Relaxed surfaces of CsPb26BrSe26 (Fm-3m)

Miller indices refer to the conventional cell with roughly a = 18.4 Å. A slab's termination, or an adsorbate's site, needn't be the most stable one. Unless it was free, the lattice is the bulk crystal's, which may come from another functional.

A (100) slab (2 Br, 2 Cs, 52 Pb and 52 Se atoms), relaxed in r2SCAN with the first 36 atoms held:
108
Lattice="13.195 0 0 0 13.195 0 0 0 31.9266" pbc="T T F"
Se 0 0 14.202
Pb 6.598 6.598 14.32
Se 4.404 0 14.406
Se 8.791 0 14.406
Pb 2.216 2.216 14.386
Pb 6.598 2.193 14.406
Pb 10.979 2.216 14.386
Se 0 4.404 14.406
Se 4.386 4.386 14.393
Se 8.809 4.386 14.393
Pb 2.193 6.598 14.406
Pb 11.002 6.598 14.406
Se 0 8.791 14.406
Se 4.386 8.809 14.393
Se 8.809 8.809 14.393
Pb 2.216 10.979 14.386
Pb 6.598 11.002 14.406
Pb 10.979 10.979 14.386
Cs 0 0 17.52
Pb 4.432 0 17.52
Pb 8.763 0 17.52
Se 6.598 2.175 17.52
Se 2.346 2.346 17.52
Se 10.849 2.346 17.52
Pb 4.335 4.335 17.52
Pb 8.86 4.335 17.52
Pb 0 4.432 17.52
Se 2.175 6.598 17.52
Br 6.598 6.598 17.52
Se 11.02 6.598 17.52
Pb 0 8.763 17.52
Pb 4.335 8.86 17.52
Pb 8.86 8.86 17.52
Se 2.346 10.849 17.52
Se 10.849 10.849 17.52
Se 6.598 11.02 17.52
Cs 6.598 6.598 6.843
Br 0 0 8.04
Se 4.422 0 8.284
Se 8.773 0 8.284
Pb 2.314 2.314 8.33
Pb 10.881 2.314 8.33
Se 4.331 4.331 8.277
Se 8.864 4.331 8.277
Se 0 4.422 8.284
Se 0 8.773 8.284
Se 4.331 8.864 8.277
Se 8.864 8.864 8.277
Pb 2.314 10.881 8.33
Pb 10.881 10.881 8.33
Pb 6.598 2.164 8.366
Pb 2.164 6.598 8.366
Pb 11.031 6.598 8.366
Pb 6.598 11.031 8.366
Pb 4.379 0 11.199
Pb 8.816 0 11.199
Se 2.204 2.204 11.217
Se 6.598 2.2 11.227
Se 10.991 2.204 11.217
Pb 0 4.379 11.199
Pb 4.45 4.45 11.195
Pb 8.745 4.45 11.195
Se 2.2 6.598 11.227
Se 10.995 6.598 11.227
Pb 4.45 8.745 11.195
Pb 8.745 8.745 11.195
Pb 0 8.816 11.199
Se 2.204 10.991 11.217
Se 6.598 10.995 11.227
Se 10.991 10.991 11.217
Pb 0 0 11.306
Se 6.598 6.598 11.35
Se 4.4 0 20.745
Se 8.795 0 20.745
Se 0 4.4 20.745
Se 0 8.795 20.745
Pb 2.192 2.192 20.803
Pb 6.598 2.204 20.76
Pb 11.003 2.192 20.803
Se 4.394 4.394 20.769
Se 8.801 4.394 20.769
Pb 2.204 6.598 20.76
Pb 10.991 6.598 20.76
Se 4.394 8.801 20.769
Se 8.801 8.801 20.769
Pb 2.192 11.003 20.803
Pb 6.598 10.991 20.76
Pb 11.003 11.003 20.803
Pb 6.598 6.598 20.885
Se 0 0 20.988
Pb 4.415 0 23.618
Pb 8.78 0 23.618
Pb 0 4.415 23.618
Pb 4.379 4.379 23.637
Pb 8.816 4.379 23.637
Pb 0 8.78 23.618
Pb 4.379 8.816 23.637
Pb 8.816 8.816 23.637
Se 2.213 2.213 23.695
Se 6.598 2.193 23.668
Se 10.982 2.213 23.695
Se 2.193 6.598 23.668
Se 6.598 6.598 23.703
Se 11.002 6.598 23.668
Se 2.213 10.982 23.695
Se 6.598 11.002 23.668
Se 10.982 10.982 23.695
Pb 0 0 23.784

A (100) slab (2 Br, 2 Cs, 52 Pb and 52 Se atoms), relaxed in r2SCAN:
108
Lattice="13.195 0 0 0 13.195 0 0 0 32.3467" pbc="T T F"
Pb 6.598 6.598 8.11
Se 0 0 8.24
Se 4.397 0 8.445
Se 8.798 0 8.445
Pb 2.141 2.141 8.434
Pb 11.054 2.141 8.434
Se 0 4.397 8.445
Se 4.427 4.427 8.402
Se 8.768 4.427 8.402
Se 0 8.798 8.445
Se 4.427 8.768 8.402
Se 8.768 8.768 8.402
Pb 2.141 11.054 8.434
Pb 11.054 11.054 8.434
Pb 6.598 2.221 8.483
Pb 2.221 6.598 8.483
Pb 10.974 6.598 8.483
Pb 6.598 10.974 8.483
Br 6.598 6.598 11.02
Pb 4.417 0 11.301
Pb 8.778 0 11.301
Se 6.598 2.186 11.339
Se 2.329 2.329 11.279
Se 10.866 2.329 11.279
Pb 4.334 4.334 11.278
Pb 8.861 4.334 11.278
Pb 0 4.417 11.301
Se 2.186 6.598 11.339
Se 11.009 6.598 11.339
Pb 0 8.778 11.301
Pb 4.334 8.861 11.278
Pb 8.861 8.861 11.278
Se 2.329 10.866 11.279
Se 10.866 10.866 11.279
Se 6.598 11.009 11.339
Cs 0 0 11.704
Pb 6.598 6.598 14.543
Se 4.398 0 14.716
Se 8.797 0 14.716
Pb 6.598 2.18 14.695
Se 0 4.398 14.716
Se 4.382 4.382 14.689
Se 8.813 4.382 14.689
Pb 2.18 6.598 14.695
Pb 11.015 6.598 14.695
Se 0 8.797 14.716
Se 4.382 8.813 14.689
Se 8.813 8.813 14.689
Pb 6.598 11.015 14.695
Pb 2.212 2.212 14.758
Pb 10.983 2.212 14.758
Pb 2.212 10.983 14.758
Pb 10.983 10.983 14.758
Se 0 0 15.043
Se 6.598 6.598 17.304
Se 6.598 2.2 17.631
Pb 4.385 4.385 17.589
Pb 8.81 4.385 17.589
Se 2.2 6.598 17.631
Se 10.995 6.598 17.631
Pb 4.385 8.81 17.589
Pb 8.81 8.81 17.589
Se 6.598 10.995 17.631
Pb 4.418 0 17.652
Pb 8.777 0 17.652
Se 2.215 2.215 17.657
Se 10.98 2.215 17.657
Pb 0 4.418 17.652
Pb 0 8.777 17.652
Se 2.215 10.98 17.657
Se 10.98 10.98 17.657
Pb 0 0 17.803
Cs 6.598 6.598 20.643
Se 4.412 0 21.008
Se 8.783 0 21.008
Pb 6.598 2.18 21.046
Se 0 4.412 21.008
Pb 2.18 6.598 21.046
Pb 11.015 6.598 21.046
Se 0 8.783 21.008
Pb 6.598 11.015 21.046
Pb 2.264 2.264 21.069
Pb 10.931 2.264 21.069
Se 4.268 4.268 21.067
Se 8.927 4.268 21.067
Se 4.268 8.927 21.067
Se 8.927 8.927 21.067
Pb 2.264 10.931 21.069
Pb 10.931 10.931 21.069
Br 0 0 21.327
Pb 4.377 0 23.864
Pb 8.818 0 23.864
Se 2.171 2.171 23.944
Se 6.598 2.201 23.902
Se 11.024 2.171 23.944
Pb 0 4.377 23.864
Pb 4.456 4.456 23.913
Pb 8.739 4.456 23.913
Se 2.201 6.598 23.902
Se 10.994 6.598 23.902
Pb 4.456 8.739 23.913
Pb 8.739 8.739 23.913
Pb 0 8.818 23.864
Se 2.171 11.024 23.944
Se 6.598 10.994 23.902
Se 11.024 11.024 23.944
Se 6.598 6.598 24.107
Pb 0 0 24.237

A (210) slab (3 Br, 3 Cs, 78 Pb and 78 Se atoms), relaxed in r2SCAN with the first 56 atoms held:
162
Lattice="18.6606 0 0 -9.3303 20.8632 0 0 0 30.2734" pbc="T T F"
Se 0 18.174 13.567
Se -6.203 18.089 13.738
Pb -3.134 18.092 13.732
Pb 3.134 18.092 13.732
Se 6.203 18.089 13.738
Pb 9.33 18.122 13.673
Se 0 4.15 13.761
Pb 9.33 4.141 13.764
Pb 3.115 4.167 13.755
Se 6.216 4.167 13.755
Se 12.444 4.167 13.755
Pb 15.546 4.167 13.755
Se -3.127 11.142 13.761
Se 3.127 11.142 13.761
Pb 6.196 11.148 13.764
Pb 12.464 11.148 13.764
Pb 0 11.207 13.794
Se 9.33 11.313 13.847
Se 0 0.023 15.137
Pb 3.115 0.006 15.142
Se 6.216 0.005 15.143
Pb 9.33 0.032 15.134
Se 12.444 0.005 15.143
Pb 15.546 0.006 15.142
Se 0 13.723 15.051
Pb 9.33 13.828 15.104
Se -6.203 13.893 15.137
Pb -3.134 13.887 15.134
Pb 3.134 13.887 15.134
Se 6.203 13.893 15.137
Pb 0 6.914 15.225
Se 3.127 6.947 15.16
Pb 6.196 6.944 15.166
Pb 12.464 6.944 15.166
Se 15.533 6.947 15.16
Se 9.33 6.861 15.331
Pb 0 2.771 16.503
Se 3.114 2.78 16.53
Pb 6.216 2.78 16.529
Se 9.33 2.774 16.512
Pb 12.445 2.78 16.529
Se 15.547 2.78 16.53
Pb -3.115 9.738 16.541
Pb 3.115 9.738 16.541
Se 6.216 9.738 16.541
Se 12.444 9.738 16.541
Pb -6.13 16.691 16.535
Se -3.318 16.691 16.535
Cs 0 16.691 16.535
Se 3.318 16.691 16.535
Pb 6.13 16.691 16.535
Br 9.33 16.691 16.535
Se 0 9.744 16.558
Pb 9.33 9.747 16.567
Se 0 5.657 17.74
Pb 9.33 5.604 17.846
Cs 9.33 20.658 7.413
Br 9.33 0.03 8.108
Se 3.258 0.099 8.345
Se 15.402 0.099 8.345
Se -3.117 13.918 8.32
Se 3.117 13.918 8.32
Se 9.33 13.943 8.323
Pb 6.086 0.136 8.424
Pb 12.574 0.136 8.424
Pb -6.204 13.977 8.488
Pb 0 13.954 8.474
Pb 6.204 13.977 8.488
Se 6.222 2.72 9.594
Se 12.439 2.72 9.594
Se 0 2.764 9.616
Pb -3.101 16.46 9.583
Pb 3.101 16.46 9.583
Pb 9.33 16.496 9.607
Se -6.22 16.59 9.589
Se 0 16.557 9.582
Se 6.22 16.59 9.589
Pb 3.068 2.669 9.653
Pb 15.592 2.669 9.653
Pb 9.33 2.856 9.721
Pb -6.258 19.521 10.84
Pb 6.258 19.521 10.84
Pb -3.106 12.63 10.935
Pb 3.106 12.63 10.935
Pb 9.33 12.769 10.945
Pb 0 19.448 10.927
Se -3.113 19.532 10.922
Se 3.113 19.532 10.922
Se 0 12.577 10.956
Se 6.229 12.568 10.965
Se 12.431 12.568 10.965
Se 9.33 19.449 11.013
Pb 0 5.316 11.108
Se 9.33 5.413 11.096
Cs 9.33 8.895 11.136
Se 3.126 5.552 11.167
Se 15.535 5.552 11.167
Pb 6.215 5.557 11.253
Pb 12.446 5.557 11.253
Pb 0 1.354 12.15
Pb 6.216 1.412 12.223
Se 9.33 1.403 12.215
Pb 12.445 1.412 12.223
Br 0 8.35 12.169
Se 3.112 1.433 12.26
Se 15.549 1.433 12.26
Se -3.112 15.244 12.268
Se 3.112 15.244 12.268
Pb -6.2 15.32 12.348
Pb 0 15.28 12.331
Pb 6.2 15.32 12.348
Se 9.33 15.305 12.284
Se 6.108 8.286 12.439
Se 12.553 8.286 12.439
Pb -3.272 8.191 12.456
Pb 3.272 8.191 12.456
Se -6.214 19.634 17.835
Se 6.214 19.634 17.835
Pb -3.097 19.757 17.832
Pb 3.097 19.757 17.832
Pb 9.33 19.821 17.849
Se 6.177 5.596 17.903
Se 12.484 5.596 17.903
Pb 3.174 5.752 17.862
Pb 15.486 5.752 17.862
Se 0 19.836 17.902
Se -3.11 12.569 18.006
Se 3.11 12.569 18.006
Pb 6.219 12.588 18.007
Se 9.33 12.582 18.017
Pb 12.442 12.588 18.007
Pb 0 12.56 18.06
Pb 3.139 1.352 19.017
Pb 15.521 1.352 19.017
Se 0 1.456 19.119
Se 6.198 1.451 19.113
Pb 9.33 1.485 19.073
Se 12.462 1.451 19.113
Pb 0 8.345 19.077
Pb 6.255 8.319 19.066
Pb 12.405 8.319 19.066
Se -3.116 8.337 19.162
Se 3.116 8.337 19.162
Se 9.33 8.352 19.178
Se -6.214 15.213 19.407
Se 6.214 15.213 19.407
Pb -3.095 15.113 19.484
Pb 3.095 15.113 19.484
Pb 9.33 15.099 19.548
Se 0 15.104 19.616
Pb -3.128 11.213 20.632
Pb 3.128 11.213 20.632
Pb 9.33 11.185 20.617
Se 0 11.097 20.651
Se 6.223 11.166 20.653
Se 12.438 11.166 20.653
Pb 6.207 13.737 21.852
Pb 12.454 13.737 21.852
Pb 0 13.628 21.978
Se -3.128 13.746 21.994
Se 3.128 13.746 21.994
Se 9.33 13.769 21.998

A (110) slab (2 Br, 2 Cs, 52 Pb and 52 Se atoms), relaxed in r2SCAN with the first 54 atoms held:
108
Lattice="13.195 0 0 0 18.6606 0 0 0 29.5574" pbc="T T F"
Pb 0 0 12.549
Pb 4.335 0 12.646
Pb 8.86 0 12.646
Se 0 3.114 12.577
Se 4.386 3.127 12.595
Se 8.809 3.127 12.595
Pb 0 6.216 12.577
Pb 4.381 6.196 12.6
Pb 8.814 6.196 12.6
Se 0 9.33 12.559
Pb 0 12.445 12.577
Pb 4.381 12.464 12.6
Pb 8.814 12.464 12.6
Se 0 15.547 12.577
Se 4.386 15.533 12.595
Se 8.809 15.533 12.595
Se 4.251 9.33 12.73
Se 8.944 9.33 12.73
Se 2.346 0 14.635
Se 10.849 0 14.635
Pb 2.263 9.33 14.718
Pb 10.932 9.33 14.718
Se 6.598 0 14.806
Pb 2.216 3.134 14.765
Pb 6.598 3.115 14.788
Pb 10.979 3.134 14.765
Se 2.211 6.203 14.77
Se 6.598 6.216 14.788
Se 10.984 6.203 14.77
Pb 6.598 9.33 14.816
Se 6.598 12.444 14.788
Se 2.211 12.458 14.77
Se 10.984 12.458 14.77
Pb 2.216 15.527 14.765
Pb 6.598 15.546 14.788
Pb 10.979 15.527 14.765
Cs 0 0 16.981
Pb 4.432 0 16.981
Pb 8.763 0 16.981
Se 4.404 3.114 16.981
Se 8.791 3.114 16.981
Se 0 3.318 16.981
Pb 0 6.13 16.981
Pb 4.405 6.216 16.981
Pb 8.79 6.216 16.981
Br 0 9.33 16.981
Se 4.423 9.33 16.981
Se 8.772 9.33 16.981
Pb 4.405 12.445 16.981
Pb 8.79 12.445 16.981
Pb 0 12.53 16.981
Se 0 15.342 16.981
Se 4.404 15.547 16.981
Se 8.791 15.547 16.981
Se 0 3.112 8.321
Se 0 15.549 8.321
Se 0 9.33 8.357
Pb 0 0 8.481
Pb 0 6.249 8.49
Pb 0 12.411 8.49
Cs 6.598 9.33 9.742
Br 6.598 0 10.341
Se 2.095 0 10.392
Se 11.1 0 10.392
Pb 1.984 3.113 10.372
Pb 11.211 3.113 10.372
Se 2.104 6.218 10.393
Se 11.091 6.218 10.393
Pb 2.007 9.33 10.431
Pb 11.189 9.33 10.431
Se 2.104 12.443 10.393
Se 11.091 12.443 10.393
Pb 1.984 15.548 10.372
Pb 11.211 15.548 10.372
Pb 6.598 3.288 10.702
Se 6.598 6.058 10.658
Se 6.598 12.602 10.658
Pb 6.598 15.372 10.702
Pb 2.488 3.096 19.183
Pb 10.707 3.096 19.183
Se 2.357 6.213 19.203
Se 10.838 6.213 19.203
Pb 2.537 9.33 19.217
Pb 10.658 9.33 19.217
Se 2.357 12.448 19.203
Se 10.838 12.448 19.203
Pb 2.488 15.564 19.183
Pb 10.707 15.564 19.183
Se 2.509 0 19.331
Se 6.598 0 19.278
Se 10.686 0 19.331
Se 6.598 6.218 19.303
Se 6.598 12.442 19.303
Pb 6.598 3.115 19.439
Pb 6.598 9.33 19.44
Pb 6.598 15.545 19.439
Pb 4.355 6.187 21.177
Pb 8.84 6.187 21.177
Pb 4.355 12.474 21.177
Pb 8.84 12.474 21.177
Pb 4.464 0 21.259
Pb 8.731 0 21.259
Se 4.413 3.136 21.325
Se 8.782 3.136 21.325
Se 4.405 9.33 21.324
Se 8.79 9.33 21.324
Se 4.413 15.525 21.325
Se 8.782 15.525 21.325

A (311) slab (2 Br, 2 Cs, 52 Pb and 52 Se atoms), relaxed in r2SCAN with the first 54 atoms held:
108
Lattice="13.195 0 0 -6.5975 21.8815 0 0 0 30.3765" pbc="T T F"
Se 6.598 1.967 12.862
Se 2.346 2.122 12.935
Se 10.849 2.122 12.935
Se 0 9.28 12.866
Se 4.386 9.301 12.862
Se 8.809 9.301 12.862
Se -2.211 16.581 12.893
Se 2.211 16.581 12.893
Se 6.598 16.57 12.873
Pb 4.335 3.921 13.783
Pb 8.86 3.921 13.783
Pb 0 4.009 13.824
Pb -2.216 11.267 13.781
Pb 2.216 11.267 13.781
Pb 6.598 11.28 13.808
Pb -4.381 18.541 13.824
Pb 4.381 18.541 13.824
Pb 0 18.57 13.816
Se 0 13.35 14.559
Se 2.175 5.968 14.747
Br 6.598 5.968 14.747
Se 11.02 5.968 14.747
Se 4.404 13.263 14.744
Se 8.791 13.263 14.744
Se -2.194 20.554 14.751
Se 2.194 20.554 14.751
Se 6.598 20.467 14.936
Pb 2.216 0.668 15.714
Pb 6.598 0.656 15.686
Pb 10.979 0.668 15.714
Pb 0 7.926 15.671
Pb 4.335 8.014 15.712
Pb 8.86 8.014 15.712
Pb 6.598 15.247 15.678
Pb -2.216 15.276 15.671
Pb 2.216 15.276 15.671
Se 4.386 2.634 16.633
Se 8.809 2.634 16.633
Se 0 2.656 16.629
Se -2.346 9.813 16.56
Se 2.346 9.813 16.56
Se 6.598 9.968 16.633
Se -4.386 17.236 16.602
Se 0 17.247 16.622
Se 4.386 17.236 16.602
Pb 6.598 19.267 17.479
Pb 2.193 4.64 17.565
Pb 6.598 4.603 17.642
Pb 11.002 4.64 17.565
Cs 0 11.935 17.561
Pb 4.432 11.935 17.561
Pb 8.763 11.935 17.561
Pb -2.193 19.231 17.557
Pb 2.193 19.231 17.557
Pb 0 6.986 8.492
Se -2.059 8.626 9.266
Se 2.059 8.626 9.266
Se 6.598 8.774 9.278
Pb 0 10.509 10.232
Pb 4.557 10.579 10.217
Pb 8.638 10.579 10.217
Pb 2.349 3.509 10.401
Pb 10.846 3.509 10.401
Se 0 5.169 10.925
Se 4.263 5.279 11.042
Se 8.932 5.279 11.042
Se 6.598 12.552 11.094
Se -2.237 12.604 11.229
Se 2.237 12.604 11.229
Se 0 19.941 11.231
Pb 6.598 7.384 11.629
Cs 6.598 21.659 11.617
Pb 2.314 7.358 11.911
Pb 10.881 7.358 11.911
Pb 0 14.486 11.976
Pb -4.295 14.547 12.109
Pb 4.295 14.547 12.109
Pb -1.888 21.773 12.14
Pb 1.888 21.773 12.14
Se 6.598 13.776 18.312
Se 4.249 6.646 18.373
Se 8.946 6.646 18.373
Se -4.375 21.179 18.382
Se 4.375 21.179 18.382
Se -2.334 14.148 18.507
Se 2.334 14.148 18.507
Se 0 21.228 18.482
Se 0 6.818 18.616
Pb -2.392 8.456 19.1
Pb 2.392 8.456 19.1
Pb 0 15.982 19.185
Pb 0 1.54 19.334
Pb -4.335 15.993 19.279
Pb 4.335 15.993 19.279
Pb 4.547 1.506 19.624
Pb 8.648 1.506 19.624
Se 6.598 3.379 20.194
Se -2.339 17.948 20.192
Se 2.339 17.948 20.192
Se 2.039 3.402 20.261
Se 11.156 3.402 20.261
Br 6.598 17.935 20.462
Pb 0 5.044 21.09
Pb -4.031 20.091 21.071
Pb 4.031 20.091 21.071
Pb 0 20.175 21.254
Se -2.12 21.84 22.063
Se 2.12 21.84 22.063
